Relaxed surfaces of Sb2ITe (R-3m)

Miller indices refer to the conventional cell with roughly a = 4.3 Å, c = 54.5 Å. A slab's termination, or an adsorbate's site, needn't be the most stable one. Unless it was free, the lattice is the bulk crystal's, which may come from another functional.

A (0001) slab (2 I, 4 Sb and 2 Te atoms), relaxed in r2SCAN+rVV10:
8
Lattice="4.2733 0 0 -2.1367 3.7008 0 0 0 28.7794" pbc="T T F"
I 0 0 7.165
Sb 2.137 1.234 9.193
Te 0 2.467 10.876
Sb 0 0 13.623
Sb 2.137 1.234 15.157
Te 0 2.467 17.904
Sb 0 0 19.586
I 2.137 1.234 21.614
